Relaxed structures from a DFT study of cyclo[CCHCHCHCHCH] adsorbed on Rh(111)

They can include metastable forms and reference structures, such as a clean host or a free molecule. Learned potentials proposed many of the starting structures, and made any amorphous part.

A slab (C6H5Rh64), relaxed in rev-vdW-DF2 with the first 32 atoms held:
75
Lattice="10.7803 0 0 -5.3901 9.336 0 0 0 22.5" pbc="T T F"
Rh 0 1.556 6
Rh 2.695 1.556 6
Rh 5.39 1.556 6
Rh 8.085 1.556 6
Rh -1.347 3.89 6
Rh 1.347 3.89 6
Rh 4.043 3.89 6
Rh 6.738 3.89 6
Rh -2.695 6.224 6
Rh 0 6.224 6
Rh 2.695 6.224 6
Rh 5.39 6.224 6
Rh -4.043 8.558 6
Rh -1.348 8.558 6
Rh 1.348 8.558 6
Rh 4.043 8.558 6
Rh 1.347 0.778 8.2
Rh 4.043 0.778 8.2
Rh 6.738 0.778 8.2
Rh 9.433 0.778 8.2
Rh 0 3.112 8.2
Rh 2.695 3.112 8.2
Rh 5.39 3.112 8.2
Rh 8.085 3.112 8.2
Rh -1.347 5.446 8.2
Rh 1.347 5.446 8.2
Rh 4.043 5.446 8.2
Rh 6.738 5.446 8.2
Rh -2.695 7.78 8.2
Rh 0 7.78 8.2
Rh 2.695 7.78 8.2
Rh 5.39 7.78 8.2
Rh -0.007 0.021 10.377
Rh 2.687 0.005 10.359
Rh 5.391 0.007 10.356
Rh 8.088 0.014 10.373
Rh 1.326 2.33 10.377
Rh 4.042 2.333 10.362
Rh 6.747 2.342 10.387
Rh 9.426 2.338 10.388
Rh -0.011 4.659 10.373
Rh 2.693 4.66 10.366
Rh 5.402 4.661 10.38
Rh 8.083 4.656 10.386
Rh -4.042 7.003 10.362
Rh -1.353 6.999 10.356
Rh 1.349 7.002 10.35
Rh 4.048 7.008 10.367
Rh 5.342 1.538 12.516
Rh 2.693 1.551 12.528
Rh 1.38 3.911 12.519
Rh 4.042 3.889 12.533
Rh 2.694 6.225 12.525
Rh 5.39 6.225 12.533
Rh -2.704 6.276 12.515
Rh 0.011 6.253 12.511
Rh 1.329 8.535 12.512
Rh 4.041 8.521 12.519
Rh -4.04 8.563 12.528
Rh -1.352 8.561 12.527
Rh 8.068 1.491 12.646
Rh 0.007 1.553 12.649
Rh -1.3 3.939 12.646
Rh 6.684 3.921 12.682
C 7.713 3.334 14.271
C -0.599 1.918 14.699
C 7.661 1.93 14.661
C -1.883 4.087 14.662
C 8.9 1.219 14.753
C -0.643 3.377 14.751
H 6.724 1.483 15.006
H -1.97 5.123 15.003
H 8.896 0.184 15.11
H 0.249 3.902 15.107
H 0.248 1.434 15.2

A slab (C6H5Rh64), relaxed in rev-vdW-DF2 with the first 32 atoms held:
75
Lattice="10.7803 0 0 -5.3901 9.336 0 0 0 22.5" pbc="T T F"
Rh 0 1.556 6
Rh 2.695 1.556 6
Rh 5.39 1.556 6
Rh 8.085 1.556 6
Rh -1.347 3.89 6
Rh 1.347 3.89 6
Rh 4.043 3.89 6
Rh 6.738 3.89 6
Rh -2.695 6.224 6
Rh 0 6.224 6
Rh 2.695 6.224 6
Rh 5.39 6.224 6
Rh -4.043 8.558 6
Rh -1.348 8.558 6
Rh 1.348 8.558 6
Rh 4.043 8.558 6
Rh 1.347 0.778 8.2
Rh 4.043 0.778 8.2
Rh 6.738 0.778 8.2
Rh 9.433 0.778 8.2
Rh 0 3.112 8.2
Rh 2.695 3.112 8.2
Rh 5.39 3.112 8.2
Rh 8.085 3.112 8.2
Rh -1.347 5.446 8.2
Rh 1.347 5.446 8.2
Rh 4.043 5.446 8.2
Rh 6.738 5.446 8.2
Rh -2.695 7.78 8.2
Rh 0 7.78 8.2
Rh 2.695 7.78 8.2
Rh 5.39 7.78 8.2
Rh 2.67 0.009 10.316
Rh 5.408 0.006 10.343
Rh 1.348 2.335 10.377
Rh 4.045 2.328 10.382
Rh 6.724 2.324 10.381
Rh 9.424 2.331 10.368
Rh -2.697 4.672 10.364
Rh -0.005 4.683 10.375
Rh 2.69 4.673 10.368
Rh 5.389 4.672 10.368
Rh -4.037 7.011 10.393
Rh -1.346 6.999 10.351
Rh 1.334 7.008 10.39
Rh 4.04 7.006 10.373
Rh 2.686 9.328 10.385
Rh 5.386 9.333 10.386
Rh -1.418 8.599 12.384
Rh -0.025 1.562 12.538
Rh 8.085 1.558 12.533
Rh -1.358 3.874 12.524
Rh 1.331 3.915 12.536
Rh 4.042 3.913 12.536
Rh 6.723 3.89 12.53
Rh 2.694 6.223 12.536
Rh 5.365 6.225 12.543
Rh 2.641 1.621 12.559
Rh -2.699 6.187 12.616
Rh 1.315 8.551 12.64
Rh 4.043 8.553 12.554
Rh 5.401 1.555 12.669
Rh -0.017 6.232 12.657
Rh -4.059 8.55 12.734
C -2.563 8.438 14.143
C 3.551 0.349 14.359
C -1.92 7.167 14.468
C 4.993 0.372 14.585
H 2.976 1.262 14.643
C -0.448 7.144 14.592
C 0.318 8.42 14.587
H -2.485 6.396 15.019
H 5.418 1.188 15.186
H -0.026 6.351 15.224
H 1.241 8.398 15.182

A slab (C6H5Rh64), relaxed in rev-vdW-DF2 with the first 32 atoms held:
75
Lattice="10.7803 0 0 -5.3901 9.336 0 0 0 22.5" pbc="T T F"
Rh 0 1.556 6
Rh 2.695 1.556 6
Rh 5.39 1.556 6
Rh 8.085 1.556 6
Rh -1.347 3.89 6
Rh 1.347 3.89 6
Rh 4.043 3.89 6
Rh 6.738 3.89 6
Rh -2.695 6.224 6
Rh 0 6.224 6
Rh 2.695 6.224 6
Rh 5.39 6.224 6
Rh -4.043 8.558 6
Rh -1.348 8.558 6
Rh 1.348 8.558 6
Rh 4.043 8.558 6
Rh 1.347 0.778 8.2
Rh 4.043 0.778 8.2
Rh 6.738 0.778 8.2
Rh 9.433 0.778 8.2
Rh 0 3.112 8.2
Rh 2.695 3.112 8.2
Rh 5.39 3.112 8.2
Rh 8.085 3.112 8.2
Rh -1.347 5.446 8.2
Rh 1.347 5.446 8.2
Rh 4.043 5.446 8.2
Rh 6.738 5.446 8.2
Rh -2.695 7.78 8.2
Rh 0 7.78 8.2
Rh 2.695 7.78 8.2
Rh 5.39 7.78 8.2
Rh 0.002 0.017 10.377
Rh 2.689 0.02 10.374
Rh 5.38 0.006 10.356
Rh 8.084 0.005 10.361
Rh -1.337 2.338 10.376
Rh 1.349 2.341 10.394
Rh 4.027 2.343 10.38
Rh 6.728 2.335 10.369
Rh 0.01 4.661 10.371
Rh 2.692 4.658 10.382
Rh 5.367 4.66 10.379
Rh 8.081 4.662 10.359
Rh -1.359 7.002 10.354
Rh 1.343 7 10.357
Rh 4.032 7.003 10.367
Rh 6.723 7.008 10.358
Rh 5.416 1.542 12.523
Rh 8.07 1.559 12.535
Rh -1.402 3.916 12.514
Rh 6.724 3.894 12.527
Rh -2.718 6.225 12.525
Rh 5.379 6.225 12.523
Rh -0.034 6.253 12.514
Rh 2.685 6.263 12.52
Rh -4.056 8.52 12.513
Rh -1.347 8.527 12.515
Rh 1.337 8.561 12.521
Rh 4.03 8.559 12.534
Rh 4.033 3.891 12.637
Rh -0.076 1.524 12.673
Rh 2.744 1.498 12.662
Rh 1.309 3.967 12.655
C 0.921 2.097 14.273
C 2.106 1.35 14.667
C 0.862 3.499 14.662
C 3.381 3.525 14.688
C 2.097 4.218 14.749
C 3.343 2.066 14.756
H 2.024 0.315 15.012
H -0.077 3.941 15.009
H 4.235 1.547 15.12
H 2.089 5.25 15.111
H 4.229 4.017 15.18
